Relaxed structures: P6/mmm VB2(10-12) on Fd-3m LiZn(100)

2 cells of VB2(10-12) on 2 of LiZn(100), with [10-1-1] along [001]; the film is strained by +1.8% and +1.6% in the plane and −0.3% along its normal. The learned potential PET-MAD placed the film on the substrate, for up to three pairs of terminations. DFT then relaxed up to 6 Å on each side of the interface, with the rest of the substrate held and the rest of the film rigid, and the same atoms of each slab alone.

The interface (32 B, 16 Li, 16 V and 16 Zn atoms), relaxed in r2SCAN+rVV10:
80
Lattice="4.2967 4.2967 0 -4.2967 4.2967 0 0 0 35.84" pbc="T T F"
Li -2.151 4.3 7.038
Li 2.146 4.3 7.038
Zn -0.006 2.149 7.478
Zn -0.006 6.446 7.478
Zn -0.001 0.001 8.778
Zn -0.001 4.298 8.778
Li -2.151 2.151 8.874
Li 2.146 2.151 8.874
Zn -2.148 4.298 10.296
Zn 2.148 4.298 10.296
Li 0 2.149 10.379
Li 0 6.446 10.379
Zn -2.149 2.149 11.815
Zn 2.147 2.149 11.815
Li -4.296 4.297 11.809
Li 0.001 4.297 11.809
Zn 0.009 2.152 13.319
Li -2.14 4.306 13.312
Li 2.139 4.288 13.316
Zn -0.008 6.439 13.29
Li -2.156 2.197 14.802
Zn -4.265 4.284 14.783
Zn -0.037 4.299 14.816
Li -2.136 6.4 14.838
Zn 2.157 4.319 16.202
Li 0.015 6.451 16.224
Li -0.01 2.125 16.326
Zn -2.19 4.265 16.517
Zn 2.132 2.208 17.765
Li 0.198 4.462 17.825
Zn 2.189 6.371 17.831
Li 4.061 4.12 17.875
V -2.139 4.288 19.303
V 0.004 2.143 19.358
B 1.566 3.693 19.607
B -0.579 5.858 19.592
B -0.024 4.262 19.951
B -2.166 6.405 19.995
V 1.531 5.809 20.53
V -0.622 7.956 20.574
B -1.135 3.149 20.887
B -3.292 5.282 20.881
B -0.603 1.533 21.318
B -2.748 3.678 21.302
V 1.022 3.158 21.8
V -1.124 5.298 21.793
B 2.627 4.761 22.196
B 0.482 6.907 22.191
B 1.025 5.306 22.627
B -1.123 7.452 22.631
V -1.658 2.627 23.065
V -3.802 4.77 23.067
B -0.043 4.237 23.499
B -2.192 6.384 23.497
B 0.499 2.631 23.919
B -1.649 4.779 23.918
V 2.109 4.241 24.358
V -0.039 6.389 24.358
B -0.565 1.567 24.786
B -2.713 3.716 24.786
B 2.127 6.407 25.209
B -0.022 8.555 25.209
V -0.567 3.712 25.642
V -2.716 5.861 25.642
B 1.048 5.329 26.058
B -1.1 7.477 26.058
B 1.575 3.707 26.496
B -0.574 5.855 26.496
V 3.217 5.347 26.892
V 1.069 7.495 26.892
B 0.523 2.654 27.502
B -1.626 4.802 27.502
B -1.071 3.208 27.952
B -3.22 5.357 27.952
V 0.597 4.878 28.117
V -1.551 7.026 28.117
B 2.107 6.387 28.677
B -0.041 8.535 28.677
B 2.604 4.734 28.896
B 0.456 6.883 28.896

The strained slab of P6/mmm VB2(10-12) alone (32 B and 16 V atoms), relaxed in r2SCAN+rVV10:
48
Lattice="4.2967 4.2967 0 -4.2967 4.2967 0 0 0 23.04" pbc="T T F"
V 0.041 2.171 6.759
V -2.108 4.32 6.759
B 1.602 3.733 7.054
B -0.546 5.881 7.054
B 0.028 4.307 7.19
B -2.12 6.455 7.19
V 1.551 5.83 7.939
V -0.597 7.978 7.939
B -1.108 3.171 8.249
B -3.256 5.319 8.249
B -0.58 1.55 8.712
B -2.729 3.698 8.712
V 1.028 3.158 9.216
V -1.12 5.307 9.216
B 2.644 4.774 9.581
B 0.495 6.922 9.581
B 1.033 5.312 10.012
B -1.115 7.46 10.012
V -1.64 2.639 10.45
V -3.788 4.787 10.45
B -0.03 4.249 10.89
B -2.178 6.397 10.889
B 0.513 2.643 11.313
B -1.635 4.792 11.313
V 2.123 4.253 11.748
V -0.026 6.401 11.748
B -0.551 1.58 12.177
B -2.7 3.728 12.177
B 2.14 6.419 12.6
B -0.008 8.567 12.6
V -0.554 3.724 13.033
V -2.702 5.873 13.033
B 1.061 5.341 13.449
B -1.087 7.489 13.449
B 1.588 3.719 13.886
B -0.56 5.867 13.886
V 3.23 5.359 14.282
V 1.082 7.508 14.282
B 0.536 2.666 14.892
B -1.612 4.814 14.892
B -1.058 3.22 15.342
B -3.207 5.369 15.342
V 0.61 4.89 15.507
V -1.538 7.039 15.507
B 2.121 6.399 16.067
B -0.028 8.548 16.067
B 2.617 4.747 16.286
B 0.469 6.895 16.286

The interface (32 B, 16 Li, 16 V and 16 Zn atoms), relaxed in r2SCAN+rVV10:
80
Lattice="4.2967 4.2967 0 -4.2967 4.2967 0 0 0 34.56" pbc="T T F"
Li -2.151 4.3 6.576
Li 2.146 4.3 6.576
Zn -0.006 2.149 7.016
Zn -0.006 6.446 7.016
Zn -0.001 0.001 8.316
Zn -0.001 4.298 8.316
Li -2.151 2.151 8.412
Li 2.146 2.151 8.412
Zn -2.148 4.298 9.834
Zn 2.148 4.298 9.834
Li 0 2.149 9.917
Li 0 6.446 9.917
Li -4.296 4.297 11.346
Li 0.001 4.297 11.346
Zn -2.149 2.149 11.353
Zn 2.147 2.149 11.353
Li 2.138 4.292 12.807
Zn -0.011 6.45 12.832
Zn 0.003 2.15 12.916
Li -2.119 4.306 12.918
Zn 0.035 4.388 14.423
Zn 0.002 8.524 14.402
Li 2.263 2.276 14.504
Li 2.033 6.32 14.53
Li 0.06 2.253 15.745
Zn -2.087 4.332 15.812
Zn 1.92 4.253 16.419
Li -0.153 6.268 16.517
Li 0.125 0.156 17.066
Zn -2.031 2.326 17.177
Zn -2.448 6.115 17.685
Li -0.407 3.929 17.986
B 3.314 3.334 18.547
B 1.129 5.444 18.483
B 1.696 3.859 18.865
B -0.452 6.022 18.854
V -1.055 1.101 19.452
V -3.208 3.267 19.459
B 0.586 2.745 19.702
B -1.563 4.907 19.725
B 1.13 1.145 20.119
B -1.02 3.297 20.105
V 2.744 2.766 20.645
V 0.602 4.916 20.625
B 0.068 0.088 21.067
B -2.079 2.237 21.056
B 2.744 4.915 21.493
B 0.599 7.059 21.494
V 0.062 2.227 21.942
V -2.087 4.38 21.951
B 1.673 3.844 22.359
B -0.472 5.989 22.358
B 2.213 2.232 22.789
B 0.065 4.381 22.788
V 3.822 3.842 23.209
V 1.675 5.989 23.207
B 1.139 1.159 23.65
B -1.009 3.307 23.65
B -0.456 1.711 24.078
B -2.604 3.86 24.078
V 1.155 3.322 24.515
V -0.994 5.47 24.515
B 2.776 4.945 24.945
B 0.628 7.093 24.945
B 3.317 3.338 25.372
B 1.169 5.486 25.372
V 0.627 0.644 25.75
V -1.522 2.792 25.75
B 2.252 2.274 26.266
B 0.104 4.422 26.266
B 0.638 2.807 26.708
B -1.51 4.956 26.708
V 2.277 4.446 27.021
V 0.129 6.595 27.021
B -0.48 1.689 27.749
B -2.628 3.838 27.749
B 0.085 0.107 27.915
B -2.063 2.256 27.915
V 1.653 1.674 28.208
V -0.496 3.822 28.208

The strained slab of P6/mmm VB2(10-12) alone (32 B and 16 V atoms), relaxed in r2SCAN+rVV10:
48
Lattice="4.2967 4.2967 0 -4.2967 4.2967 0 0 0 23.04" pbc="T T F"
B 3.308 3.367 6.762
B 1.159 5.515 6.762
B 1.686 3.893 6.995
B -0.463 6.041 6.995
V 3.186 5.394 7.523
V 1.038 7.542 7.523
B 0.558 2.766 7.731
B -1.59 4.914 7.731
B 1.104 1.163 8.156
B -1.044 3.312 8.156
V 2.694 2.753 8.75
V 0.545 4.901 8.75
B 0.041 0.1 9.136
B -2.107 2.249 9.136
B 2.713 4.921 9.577
B 0.565 7.069 9.577
V 0.034 2.242 10.014
V -2.114 4.39 10.014
B 1.644 3.851 10.447
B -0.504 6 10.447
B 2.178 2.237 10.866
B 0.029 4.385 10.866
V 3.793 3.853 11.293
V 1.645 6.001 11.293
B 1.106 1.165 11.728
B -1.042 3.313 11.728
B -0.489 1.718 12.157
B -2.638 3.866 12.157
V 1.121 3.328 12.594
V -1.027 5.476 12.594
B 2.743 4.951 13.023
B 0.595 7.1 13.023
B 3.284 3.344 13.45
B 1.135 5.492 13.45
V 0.593 0.65 13.828
V -1.555 2.799 13.828
B 2.219 2.28 14.344
B 0.07 4.428 14.344
B 0.605 2.814 14.786
B -1.543 4.962 14.786
V 2.244 4.453 15.1
V 0.096 6.601 15.1
B -0.513 1.696 15.827
B -2.662 3.844 15.827
B 0.051 0.114 15.993
B -2.097 2.262 15.993
V 1.619 1.68 16.286
V -0.529 3.828 16.286
